Relaxed surfaces of TlCuCd7Mg23S32 (Cm)

Miller indices refer to the conventional cell with roughly a = 16.1 Å, b = 16.1 Å, c = 11.4 Å, beta = 90.0°. A slab's termination, or an adsorbate's site, needn't be the most stable one. Unless it was free, the lattice is the bulk crystal's, which may come from another functional.

A (010) slab (14 Cd, 2 Cu, 46 Mg, 64 S and 2 Tl atoms), relaxed in r2SCAN with the first 64 atoms held:
128
Lattice="11.3978 0 0 0.0048 16.1553 0 0 0 28.6686" pbc="T T F"
S 4.224 1.956 11.22
S 9.946 1.971 11.236
Cd 0.045 4.037 11.164
Cd 5.685 4.035 11.225
S 4.225 6.115 11.226
S 9.945 6.1 11.239
Mg 5.705 8.075 11.235
Mg 11.378 8.073 11.2
S 9.948 10.048 11.236
Cd 5.688 12.112 11.247
S 4.227 14.193 11.246
S 9.947 14.178 11.234
Mg 5.708 16.152 11.237
S 4.226 10.033 11.252
Cd 0.047 12.115 11.308
Mg 11.38 16.15 11.272
Mg 8.527 6.047 13.214
S 1.465 8.075 13.203
S 7.184 8.088 13.205
Mg 8.569 10.119 13.248
S 7.18 16.14 13.196
S 1.469 16.152 13.201
Mg 2.851 2.01 13.253
Mg 8.554 2.007 13.253
S 1.462 4.033 13.298
S 7.158 4.029 13.304
Mg 2.869 6.022 13.253
Mg 2.832 10.172 13.273
S 7.166 12.115 13.31
Mg 2.813 14.096 13.276
Mg 8.591 14.119 13.286
S 1.413 12.118 13.397
S 4.241 2.065 15.272
S 9.94 2.055 15.272
Mg 0.031 3.985 15.272
Mg 5.699 4.027 15.272
S 4.247 6.006 15.272
S 9.924 5.972 15.272
Cd 5.71 8.086 15.272
Tl 11.324 8.152 15.272
S 4.243 10.146 15.272
S 9.999 10.294 15.272
Mg 5.699 12.12 15.272
Cu 11.377 12.168 15.272
S 9.978 14.001 15.272
S 4.242 14.081 15.272
Cd 5.715 16.141 15.272
Cd 11.377 16.079 15.272
S 1.413 12.118 17.147
S 1.462 4.033 17.246
S 7.158 4.029 17.24
S 7.166 12.115 17.234
Mg 2.851 2.01 17.291
Mg 8.554 2.007 17.291
Mg 2.869 6.022 17.291
Mg 8.527 6.047 17.33
S 1.465 8.075 17.341
S 7.184 8.088 17.339
Mg 8.569 10.119 17.296
Mg 2.832 10.172 17.272
Mg 2.813 14.096 17.268
Mg 8.591 14.119 17.258
S 7.18 16.14 17.348
S 1.469 16.152 17.343
S 4.161 2.068 7.094
S 9.958 2.287 7.139
S 9.901 5.862 7.122
S 4.165 6.013 7.088
S 4.176 10.147 7.119
S 9.881 10.109 7.116
S 9.855 13.995 7.131
S 4.183 14.08 7.122
Tl 10.936 0.065 7.531
Mg 5.377 4.045 7.524
Cd 5.354 0.013 7.603
Cd 11.02 7.965 7.568
Cd 5.371 8.066 7.593
Mg 11.149 12.023 7.593
Mg 5.401 12.106 7.557
Cu 11.021 4.082 7.801
Mg 2.843 2.065 9.131
S 1.465 4.055 9.111
Mg 2.844 6.048 9.125
Mg 8.609 6.012 9.139
Mg 8.582 2.089 9.187
S 7.146 4.042 9.153
Mg 2.879 10.081 9.164
Mg 8.581 10.062 9.162
S 1.506 12.114 9.195
S 7.183 12.089 9.17
Mg 2.891 14.124 9.166
Mg 8.536 14.108 9.225
S 7.225 0.021 9.269
S 7.205 8.045 9.292
S 1.478 8.08 9.277
S 1.469 16.149 9.281
S 4.263 1.97 19.298
S 9.957 1.97 19.305
S 4.269 6.106 19.291
S 9.964 6.091 19.307
S 4.248 10.047 19.276
S 9.971 10.061 19.298
Cd 0.111 12.132 19.322
S 4.245 14.172 19.279
S 9.962 14.172 19.298
Cd 0.06 4.018 19.422
Cd 5.755 4.027 19.411
Mg 5.72 8.091 19.355
Mg 11.387 8.082 19.393
Cd 5.747 12.12 19.39
Mg 0.02 16.14 19.357
Mg 5.714 16.135 19.353
Mg 2.543 1.984 20.984
Mg 8.226 1.985 20.982
Mg 2.552 6.067 20.982
Mg 8.233 6.073 20.991
Mg 2.535 10.097 20.968
Mg 8.24 10.091 20.973
Mg 2.531 14.144 20.97
Mg 8.236 14.145 20.967
S 1.371 8.074 21.369
S 7.055 8.082 21.376
S 1.35 16.15 21.388
S 7.04 16.143 21.383
S 1.472 4.032 21.506
S 7.155 4.033 21.504
S 1.435 12.115 21.49
S 7.137 12.114 21.494

A (010) slab (14 Cd, 2 Cu, 46 Mg, 64 S and 2 Tl atoms), relaxed in r2SCAN with the first 64 atoms held:
128
Lattice="11.3978 0 0 0.0048 16.1553 0 0 0 28.6561" pbc="T T F"
S 4.241 2.065 11.308
S 9.94 2.055 11.308
Mg 0.031 3.985 11.308
Mg 5.699 4.027 11.308
S 4.247 6.006 11.308
S 9.924 5.972 11.308
Cd 5.71 8.086 11.308
Tl 11.324 8.152 11.308
S 4.243 10.146 11.308
S 9.999 10.294 11.308
Mg 5.699 12.12 11.308
Cu 11.377 12.168 11.308
S 9.978 14.001 11.308
S 4.242 14.081 11.308
Cd 5.715 16.141 11.308
Cd 11.377 16.079 11.308
S 1.413 12.118 13.183
Mg 2.851 2.01 13.327
Mg 8.554 2.007 13.327
S 1.462 4.033 13.282
S 7.158 4.029 13.275
Mg 2.869 6.022 13.327
Mg 8.569 10.119 13.332
Mg 2.832 10.172 13.307
S 7.166 12.115 13.27
Mg 2.813 14.096 13.304
Mg 8.591 14.119 13.294
Mg 8.527 6.047 13.366
S 1.465 8.075 13.377
S 7.184 8.088 13.375
S 7.18 16.14 13.384
S 1.469 16.152 13.379
S 9.946 1.971 15.343
S 9.945 6.1 15.341
Mg 5.705 8.075 15.345
S 4.226 10.033 15.328
S 9.948 10.048 15.344
Cd 0.047 12.115 15.272
Cd 5.688 12.112 15.333
S 4.227 14.193 15.334
S 9.947 14.178 15.346
Mg 5.708 16.152 15.342
Mg 11.38 16.15 15.308
S 4.224 1.956 15.36
Cd 0.045 4.037 15.416
Cd 5.685 4.035 15.355
S 4.225 6.115 15.354
Mg 11.378 8.073 15.38
S 7.182 0.01 17.313
S 1.467 8.075 17.309
S 7.177 8.062 17.304
Mg 8.529 14.125 17.321
S 1.468 16.153 17.311
Mg 8.567 2.041 17.355
Mg 2.829 2.094 17.38
S 7.164 4.038 17.417
Mg 2.81 6.019 17.384
Mg 8.589 6.042 17.394
Mg 2.853 10.088 17.361
Mg 8.556 10.085 17.36
S 1.464 12.11 17.406
S 7.16 12.106 17.412
Mg 2.872 14.1 17.361
S 1.41 4.041 17.504
S 4.175 1.946 7.186
S 9.86 1.942 7.176
S 4.179 6.13 7.202
S 9.895 6.113 7.175
S 4.147 10.027 7.202
S 9.907 10.073 7.197
S 4.146 14.195 7.191
S 9.865 14.171 7.193
Cd 11.051 4.009 7.647
Mg 5.415 8.095 7.65
Mg 11.104 8.096 7.576
Mg 5.412 16.132 7.636
Mg 11.099 16.127 7.63
Cd 5.345 4.027 7.66
Cd 5.329 12.121 7.671
Cd 11.109 12.146 7.786
S 1.475 0 9.243
Mg 2.874 1.997 9.233
Mg 8.574 1.999 9.232
Mg 2.891 6.031 9.243
Mg 8.556 6.053 9.186
S 1.484 8.073 9.241
S 7.214 8.091 9.247
Mg 8.595 10.127 9.218
Mg 2.842 14.112 9.249
S 7.197 16.138 9.242
S 1.493 4.032 9.347
Mg 2.859 10.161 9.253
Mg 8.609 14.115 9.265
S 7.194 4.035 9.354
S 7.181 12.11 9.356
S 1.481 12.121 9.485
S 10.044 2.233 19.346
S 10.03 5.901 19.349
Tl 11.33 0.073 19.419
S 4.236 2.075 19.389
Mg 5.707 4.054 19.448
S 4.215 5.997 19.394
S 4.268 10.124 19.367
S 9.959 10.132 19.363
Mg 0.047 12.06 19.422
Mg 5.714 12.096 19.432
S 9.943 14.044 19.362
S 4.29 14.108 19.367
Cd 5.767 0.044 19.474
Cu 0.154 4.105 19.508
Cd 0.009 8.003 19.462
Cd 5.753 8.029 19.474
Mg 8.304 2.091 21.041
Mg 2.428 2.167 20.984
Mg 2.392 5.982 21.007
Mg 8.328 6.015 21.023
Mg 2.531 10.081 21.038
Mg 8.24 10.084 21.046
Mg 2.547 14.094 21.007
Mg 8.209 14.105 21.07
S 7.072 4.048 21.446
S 1.419 0.01 21.48
S 7.226 0.036 21.539
S 7.187 8.037 21.548
S 1.363 12.113 21.45
S 7.052 12.096 21.455
S 1.197 4.045 21.561
S 1.415 8.077 21.555

A (11-1) slab (14 Cd, 2 Cu, 46 Mg, 64 S and 2 Tl atoms), relaxed in r2SCAN with the first 64 atoms held:
128
Lattice="11.4195 0 0 0.0056 16.1326 0 0 0 28.6615" pbc="T T F"
Cd 0 0.013 11.297
Cd 5.725 0.03 11.316
S 4.258 2.105 11.315
S 9.959 2.088 11.315
Mg 11.415 4.047 11.342
S 4.258 6.024 11.314
Tl 11.375 7.991 11.299
S 4.264 10.149 11.316
S 9.966 10.152 11.316
Mg 0.035 12.146 11.31
Mg 5.727 12.12 11.312
S 4.26 14.085 11.314
S 9.955 14.072 11.303
Mg 5.751 4.068 11.351
S 9.86 5.983 11.43
Cd 5.77 8.077 11.381
Mg 2.867 2.039 13.329
Mg 8.558 2.08 13.336
S 1.467 4.049 13.289
S 7.238 4.113 13.265
Mg 2.89 6.03 13.332
Cu 8.534 6.018 13.34
Mg 2.889 10.125 13.327
S 1.472 12.117 13.286
S 7.202 12.099 13.272
Mg 2.872 14.133 13.325
Mg 8.575 14.133 13.333
S 1.474 0.015 13.376
S 7.193 0.026 13.39
S 7.243 7.994 13.394
S 1.472 8.08 13.384
Mg 8.532 10.033 13.364
Mg 5.722 0.017 15.347
Mg 11.401 0.017 15.307
S 4.26 1.983 15.343
Cd 5.768 4.061 15.293
Cd 11.374 4.109 15.344
S 4.251 6.114 15.349
S 9.895 6.117 15.268
Mg 5.759 8.054 15.312
S 4.255 10.021 15.347
S 9.964 10.042 15.349
Cd 5.727 12.093 15.342
S 4.261 14.178 15.343
S 9.967 1.981 15.35
Mg 11.359 8.031 15.363
Cd 11.42 12.109 15.36
S 9.958 14.184 15.371
S 1.49 0.011 17.288
S 7.173 0.009 17.322
Mg 8.545 2.025 17.33
Mg 8.58 6.055 17.307
S 1.465 8.074 17.29
S 7.18 8.072 17.313
Mg 2.895 2.068 17.361
S 1.466 4.044 17.411
S 7.18 4.04 17.42
Mg 2.864 6.059 17.362
Mg 2.863 10.09 17.368
Mg 8.567 10.083 17.366
S 1.461 12.115 17.437
S 7.183 12.104 17.421
Mg 2.897 14.089 17.365
Mg 8.551 14.125 17.387
S 4.163 1.989 7.193
S 9.88 1.977 7.181
S 4.173 6.136 7.19
S 9.889 6.134 7.223
S 4.179 10.041 7.19
S 9.908 10.057 7.177
S 4.183 14.204 7.184
S 9.892 14.211 7.174
Mg 5.412 0.035 7.63
Mg 11.136 0.031 7.622
Mg 11.134 8.092 7.581
Cd 11.068 4.043 7.68
Cd 5.368 4.055 7.678
Mg 5.42 8.085 7.651
Cd 5.367 12.127 7.66
Cd 11.086 12.144 7.655
S 1.494 0.027 9.234
S 7.198 0.024 9.234
Mg 8.595 2.038 9.243
S 1.514 8.096 9.209
Mg 8.583 10.1 9.205
Mg 2.899 14.15 9.242
Mg 8.594 14.145 9.225
Mg 2.883 2.05 9.256
Mg 2.914 6.042 9.252
Mg 8.58 6.076 9.27
S 7.203 8.094 9.251
Mg 2.92 10.137 9.253
S 7.214 12.119 9.348
S 1.479 4.067 9.378
S 7.21 4.056 9.36
S 1.503 12.128 9.35
S 9.982 6.005 19.34
S 4.306 2.04 19.355
S 9.967 2.063 19.378
Mg 5.738 4.033 19.439
Mg 0.031 4.055 19.433
S 4.284 6.014 19.364
S 9.985 10.133 19.366
S 4.286 10.158 19.357
S 4.272 14.088 19.36
Cd 0.057 8.072 19.47
Cd 5.781 8.094 19.483
Mg 0.007 12.101 19.481
Mg 5.774 12.143 19.476
S 9.839 14.008 19.5
Tl 11.391 16.01 19.456
Cd 5.854 16.087 19.553
Cu 8.09 14.093 20.892
Mg 2.589 2.073 21.014
Mg 2.562 6.043 21.044
Mg 8.261 6.049 21.033
Mg 2.575 10.109 21.048
Mg 8.215 1.969 21.1
Mg 8.255 10.173 21.067
Mg 2.603 14.069 21.069
S 7.097 4.031 21.441
S 7.106 12.183 21.446
S 1.477 0.014 21.529
S 1.367 4.038 21.451
S 1.379 12.105 21.476
S 1.473 8.075 21.554
S 7.199 8.095 21.56
S 7.225 16.042 21.605

A (111) slab (14 Cd, 2 Cu, 46 Mg, 64 S and 2 Tl atoms), relaxed in r2SCAN with the first 64 atoms held:
128
Lattice="11.4195 0 0 -0.0103 16.136 0 0 0 28.6659" pbc="T T F"
S 4.247 4.028 11.246
Mg 2.881 2.008 11.346
Mg 8.524 2.045 11.254
S 9.956 4.03 11.267
Mg 2.855 6.049 11.319
Mg 8.559 6.047 11.311
Mg 2.857 10.078 11.326
S 4.25 12.092 11.273
S 9.957 12.099 11.271
Mg 8.534 14.079 11.32
S 4.248 8.063 11.388
S 9.949 8.063 11.371
Mg 8.548 10.084 11.367
Mg 2.884 14.109 11.363
S 4.246 16.132 11.366
S 9.948 16.133 11.369
S 7.194 1.949 13.32
S 1.464 1.963 13.337
Cd 5.719 4.019 13.318
Cd 11.412 4.037 13.334
S 1.453 6.114 13.343
S 7.175 6.098 13.332
Mg 11.405 8.087 13.33
S 1.457 10.034 13.336
S 1.455 14.156 13.338
S 7.169 14.165 13.335
Mg 5.708 16.125 13.337
Mg 5.74 8.095 13.352
S 7.228 10.01 13.4
Cd 5.758 12.038 13.352
Cd 11.364 12.088 13.399
Mg 0.016 16.122 13.363
Mg 2.889 6.038 15.317
S 4.248 8.055 15.307
S 9.85 8.171 15.266
Mg 2.879 10.073 15.317
Cu 8.524 10.081 15.305
S 4.242 16.123 15.302
S 9.936 16.112 15.289
Mg 2.864 1.999 15.353
Mg 8.567 2.006 15.353
S 4.253 4.016 15.402
S 9.95 4.044 15.409
Mg 8.543 6.06 15.353
S 9.884 12.009 15.408
S 4.241 12.09 15.405
Mg 8.57 14.048 15.35
Mg 2.854 14.103 15.354
Tl 11.364 8.036 17.274
S 7.233 10.131 17.282
Mg 5.748 12.049 17.345
Mg 11.348 12.1 17.322
S 1.472 2.045 17.368
S 7.191 2.059 17.38
Mg 5.72 4.017 17.374
Mg 11.399 3.976 17.374
S 1.487 5.957 17.372
S 7.17 5.991 17.37
Cd 5.759 8.119 17.361
S 1.461 10.121 17.368
S 1.455 14.028 17.369
S 7.17 14.051 17.367
Cd 5.712 16.121 17.38
Cd 11.407 16.103 17.362
S 4.235 8.059 7.132
S 9.936 8.051 7.118
S 4.222 16.122 7.104
S 9.86 0.121 7.154
S 4.327 4.047 7.221
S 10.049 3.954 7.201
S 4.336 12.087 7.245
S 10.042 12.125 7.234
Mg 3.182 2.035 7.582
Mg 3.129 6.031 7.642
Mg 8.886 5.956 7.594
Mg 3.147 10.085 7.647
Mg 8.871 10.095 7.643
Mg 3.173 14.093 7.634
Mg 8.839 14.126 7.629
Cu 8.971 2.111 7.841
Tl 11.314 0.047 9.145
Cd 5.697 0.065 9.174
S 7.194 2.068 9.248
Mg 5.733 4.004 9.202
Mg 11.325 4.024 9.196
Cd 11.346 8.04 9.195
Cd 5.662 8.052 9.212
S 1.467 2.071 9.321
S 1.419 5.977 9.337
S 7.16 6 9.303
S 1.423 10.124 9.327
S 7.154 10.126 9.335
Mg 5.696 12.091 9.252
Mg 11.374 12.081 9.252
S 1.432 14.079 9.336
S 7.129 14.081 9.315
S 4.224 4.013 19.33
S 9.939 4.014 19.339
S 4.227 12.073 19.302
S 9.933 12.087 19.326
Mg 2.837 1.989 19.447
Mg 8.525 6.009 19.429
S 4.23 8.048 19.433
S 9.94 8.051 19.439
Mg 8.505 10.098 19.358
Mg 2.834 14.088 19.434
Mg 8.534 14.101 19.432
S 4.217 16.114 19.444
S 9.937 16.115 19.445
Mg 8.549 1.988 19.453
Mg 2.862 6.036 19.485
Mg 2.854 10.064 19.474
Cd 0.359 3.998 21.031
Cd 6.074 4.01 21.018
Mg 6.02 8.055 21.029
Cd 0.347 12.098 21.009
Cd 6.075 12.074 20.989
Mg 0.306 8.057 21.081
Mg 0.3 16.105 21.052
Mg 5.997 16.107 21.055
S 1.55 1.928 21.503
S 7.251 1.93 21.501
S 1.529 6.091 21.505
S 7.26 6.097 21.488
S 1.533 10.015 21.501
S 7.282 9.998 21.457
S 1.555 14.159 21.497
S 7.247 14.155 21.491
